Relaxed structures: P-4m2 InGaP2(112) [zincblende (110)] on P63/mmc LaSeF(10-12)

2 cells of InGaP2(112) on 2 of LaSeF(10-12), with [11-1] along [1-210]; the film is strained by +4.9% and −2.7% in the plane and +0.1% along its normal. The learned potential PET-MAD placed the film on the substrate, for up to three pairs of terminations. DFT then relaxed up to 6 Å on each side of the interface, with the rest of the substrate held and the rest of the film rigid, and the same atoms of each slab alone.

The interface (28 F, 22 Ga, 22 In, 28 La, 44 P and 28 Se atoms), relaxed in r2SCAN+rVV10:
172
Lattice="8.4107 0 0 0 10.9627 0 0 0 53.76" pbc="T T F"
F 2.107 9.999 6.97
F 6.312 9.999 6.97
Se 2.1 2.071 7.435
Se 6.306 2.071 7.435
La 0 4.221 7.478
La 4.206 4.221 7.478
Se 4.202 7.38 7.658
Se 8.408 7.38 7.658
F 2.102 5.147 7.902
F 6.307 5.147 7.902
La 0.004 10.403 7.922
La 4.21 10.403 7.922
F 0.003 1.192 9.733
F 4.208 1.192 9.733
La 2.103 6.835 9.752
La 6.309 6.835 9.752
Se 4.2 4.351 10.328
Se 8.405 4.351 10.328
Se 2.104 9.865 10.267
Se 6.309 9.865 10.267
La 2.106 1.96 10.704
La 6.311 1.96 10.704
F 0.003 7.522 10.795
F 4.208 7.522 10.795
F 2.103 3.621 12.554
F 6.308 3.621 12.554
La 0 9.102 12.554
La 4.205 9.102 12.554
Se 0 1.283 13.007
Se 4.205 1.283 13.007
Se 2.103 6.765 13.007
Se 6.308 6.765 13.007
La 0 4.428 13.461
La 4.205 4.428 13.461
F 2.103 9.909 13.461
F 6.308 9.909 13.461
La 2.103 0.559 15.276
La 6.308 0.559 15.276
F 0 6.041 15.276
F 4.205 6.041 15.276
Se 2.103 3.703 15.729
Se 6.308 3.703 15.729
Se 0 9.185 15.729
Se 4.205 9.185 15.729
F 0 1.366 16.183
F 4.205 1.366 16.183
La 2.103 6.847 16.183
La 6.308 6.847 16.183
La 0 2.979 17.997
La 4.205 2.979 17.997
F 2.103 8.46 17.997
F 6.308 8.46 17.997
Se 2.103 0.642 18.451
Se 6.308 0.642 18.451
Se 0 6.123 18.451
Se 4.205 6.123 18.451
F 2.103 3.786 18.905
F 6.308 3.786 18.905
La 0 9.267 18.905
La 4.205 9.267 18.905
La 2.127 5.433 20.724
La 6.344 5.431 20.72
F 4.188 10.863 20.738
F 8.393 10.838 20.795
Se 8.409 3.045 21.102
Se 4.191 3.051 21.105
Se 2.116 8.516 21.139
Se 6.319 8.511 21.116
La 2.076 0.682 21.641
La 6.275 0.651 21.659
F 4.267 6.142 21.748
F 0.034 6.165 21.733
F 6.261 2.372 23.334
F 2.066 2.337 23.41
La 0.112 7.944 23.547
La 4.323 7.907 23.534
Se 3.999 0.003 23.865
Se 8.185 0.053 24.033
Se 2.141 5.383 24.031
La 4.191 3.185 24.113
La 8.364 3.184 24.124
Se 6.397 5.411 24.148
F 6.429 8.549 24.247
F 2.246 8.501 24.348
In 3.137 0.604 26.437
Ga 7.448 0.674 26.491
P 5.37 1.927 26.457
P 4.771 7.357 26.474
P 0.352 7.558 26.525
P 0.978 2.073 26.596
In 2.497 6.244 26.669
Ga 6.821 6.226 26.71
P 7.151 10.156 28.337
P 7.183 4.612 28.411
In 5 3.321 28.517
Ga 0.683 8.801 28.486
In 4.913 8.843 28.467
P 2.726 10.139 28.5
Ga 0.825 3.296 28.575
P 2.776 4.636 28.591
P 0.854 7.41 30.41
Ga 2.813 0.566 30.467
In 7.003 0.596 30.464
P 0.801 1.885 30.458
Ga 2.875 6.078 30.493
In 7.066 6.091 30.482
P 4.812 1.91 30.588
P 4.878 7.429 30.569
P 2.916 4.674 32.418
P 2.916 10.155 32.418
Ga 4.921 3.319 32.493
In 0.721 3.351 32.499
In 0.721 8.832 32.499
Ga 4.921 8.8 32.493
P 6.93 4.665 32.574
P 6.93 10.146 32.574
P 4.991 1.933 34.425
P 4.991 7.414 34.425
In 2.796 0.61 34.506
Ga 6.996 0.578 34.501
In 2.796 6.091 34.506
Ga 6.996 6.06 34.501
P 0.595 1.924 34.581
P 0.595 7.405 34.581
P 7.066 4.674 36.433
P 7.066 10.155 36.433
Ga 0.66 3.319 36.509
In 4.872 3.351 36.514
Ga 0.66 8.8 36.509
In 4.872 8.832 36.514
P 2.67 4.665 36.589
P 2.67 10.146 36.589
P 0.731 1.933 38.441
P 0.731 7.414 38.441
Ga 2.736 0.578 38.517
In 6.947 0.61 38.522
Ga 2.736 6.06 38.517
In 6.947 6.091 38.522
P 4.745 1.924 38.597
P 4.745 7.405 38.597
P 2.806 4.674 40.449
P 2.806 10.155 40.449
Ga 4.811 3.319 40.524
In 0.611 3.351 40.53
In 0.611 8.832 40.53
Ga 4.811 8.8 40.524
P 6.82 4.665 40.605
P 6.82 10.146 40.605
In 2.708 0.631 42.505
Ga 6.887 0.588 42.514
P 4.892 1.968 42.479
In 2.708 6.113 42.505
Ga 6.887 6.069 42.514
P 4.892 7.449 42.479
P 0.496 1.935 42.623
P 0.496 7.417 42.623
P 6.969 4.662 44.455
P 6.969 10.143 44.455
Ga 0.568 3.33 44.577
In 4.767 3.35 44.636
P 2.571 4.673 44.599
Ga 0.568 8.812 44.577
In 4.767 8.831 44.636
P 2.571 10.155 44.599
Ga 2.618 0.973 46.116
Ga 2.618 6.454 46.116
In 6.899 0.981 46.199
In 6.899 6.463 46.199
P 0.678 2.204 46.679
P 0.678 7.686 46.679
P 4.63 2.001 46.812
P 4.63 7.482 46.812

The strained slab of P-4m2 InGaP2(112) [zincblende (110)] alone (22 Ga, 22 In and 44 P atoms), relaxed in r2SCAN+rVV10:
88
Lattice="8.4107 0 0 0 10.9627 0 0 0 33.6" pbc="T T F"
P 5.106 1.992 6.492
P 5.105 7.473 6.492
P 0.635 2.209 6.629
P 0.634 7.69 6.629
In 2.831 0.998 7.104
In 2.83 6.479 7.104
Ga 7.112 0.98 7.216
Ga 7.112 6.461 7.216
Ga 0.763 3.322 8.727
In 4.965 3.347 8.657
P 7.168 4.667 8.712
Ga 0.763 8.803 8.727
In 4.965 8.828 8.657
P 7.168 10.148 8.711
P 2.763 4.668 8.852
P 2.763 10.15 8.852
P 0.834 1.936 10.689
P 0.834 7.418 10.689
Ga 2.849 0.593 10.792
In 7.031 0.635 10.804
P 4.842 1.97 10.823
Ga 2.849 6.074 10.792
In 7.031 6.117 10.805
P 4.842 7.451 10.823
P 2.916 4.675 12.706
P 2.916 10.156 12.706
Ga 4.921 3.32 12.781
In 0.721 3.352 12.787
In 0.721 8.833 12.787
Ga 4.921 8.801 12.781
P 6.93 4.666 12.862
P 6.93 10.147 12.862
P 4.991 1.934 14.714
P 4.991 7.415 14.714
In 2.796 0.611 14.794
Ga 6.996 0.579 14.789
In 2.796 6.093 14.794
Ga 6.996 6.061 14.789
P 0.595 1.925 14.87
P 0.595 7.406 14.87
P 7.066 4.675 16.721
P 7.066 10.156 16.721
Ga 0.66 3.32 16.797
In 4.872 3.352 16.802
Ga 0.66 8.801 16.797
In 4.872 8.833 16.802
P 2.67 4.666 16.877
P 2.67 10.147 16.877
P 0.731 1.934 18.729
P 0.731 7.415 18.729
Ga 2.736 0.579 18.805
In 6.947 0.611 18.81
Ga 2.736 6.061 18.805
In 6.947 6.093 18.81
P 4.745 1.925 18.885
P 4.745 7.406 18.885
P 2.806 4.675 20.737
P 2.806 10.156 20.737
Ga 4.811 3.32 20.812
In 0.611 3.352 20.818
In 0.611 8.833 20.818
Ga 4.811 8.801 20.812
P 6.82 4.666 20.893
P 6.82 10.147 20.893
In 2.708 0.632 22.793
Ga 6.888 0.589 22.802
P 4.893 1.969 22.767
In 2.708 6.114 22.793
Ga 6.888 6.07 22.802
P 4.893 7.45 22.767
P 0.496 1.936 22.912
P 0.496 7.418 22.912
P 6.969 4.663 24.743
P 6.969 10.144 24.743
Ga 0.568 3.331 24.865
In 4.767 3.351 24.924
P 2.571 4.674 24.887
Ga 0.568 8.813 24.865
In 4.767 8.832 24.924
P 2.571 10.155 24.887
Ga 2.618 0.974 26.404
Ga 2.618 6.455 26.404
In 6.899 0.982 26.487
In 6.899 6.464 26.487
P 0.679 2.205 26.967
P 0.679 7.687 26.967
P 4.63 2.002 27.1
P 4.63 7.483 27.1
